Relaxed surfaces of GaOF (Pnma)

Miller indices refer to the conventional cell with roughly a = 9.6 Å, b = 3.0 Å, c = 4.8 Å. A slab's termination, or an adsorbate's site, needn't be the most stable one. Unless it was free, the lattice is the bulk crystal's, which may come from another functional.

A (100) slab (8 F, 8 Ga and 8 O atoms), relaxed in r2SCAN:
24
Lattice="3.0449 0 0 0 4.8714 0 0 0 31.6669" pbc="T T F"
F 0.761 0.555 6.966
Ga 2.284 4.77 8.098
O 0.761 3.747 8.637
O 2.284 1.36 9.227
Ga 0.761 2.289 9.778
F 2.284 3.325 10.906
F 0.761 1.514 11.586
Ga 2.284 2.537 12.716
O 0.761 3.45 13.289
O 2.284 1.014 13.789
Ga 0.761 0.102 14.363
F 2.284 3.962 15.504
F 0.761 0.91 16.163
Ga 2.284 4.769 17.304
O 0.761 3.857 17.877
O 2.284 1.421 18.378
Ga 0.761 2.334 18.951
F 2.284 3.358 20.081
F 0.761 1.546 20.761
Ga 2.284 2.583 21.888
O 0.761 3.512 22.44
O 2.284 1.124 23.03
Ga 0.761 0.102 23.569
F 2.284 4.316 24.701

A (100) slab (8 F, 8 Ga and 8 O atoms), relaxed in r2SCAN:
24
Lattice="3.0449 0 0 0 4.8714 0 0 0 32.912" pbc="T T F"
F 2.284 0.346 7.131
Ga 2.284 4.693 8.772
O 0.761 3.782 9.286
O 2.284 1.364 9.845
Ga 0.761 2.282 10.401
F 2.284 3.325 11.527
F 0.761 1.514 12.212
Ga 2.284 2.538 13.339
O 0.761 3.453 13.909
O 2.284 1.017 14.416
Ga 0.761 0.103 14.986
F 2.284 3.963 16.124
F 0.761 0.909 16.788
Ga 2.284 4.769 17.926
O 0.761 3.855 18.496
O 2.284 1.419 19.003
Ga 0.761 2.334 19.573
F 2.284 3.358 20.7
F 0.761 1.547 21.385
Ga 2.284 2.59 22.511
O 0.761 3.508 23.067
O 2.284 1.089 23.626
Ga 0.761 0.178 24.14
F 0.761 4.525 25.781
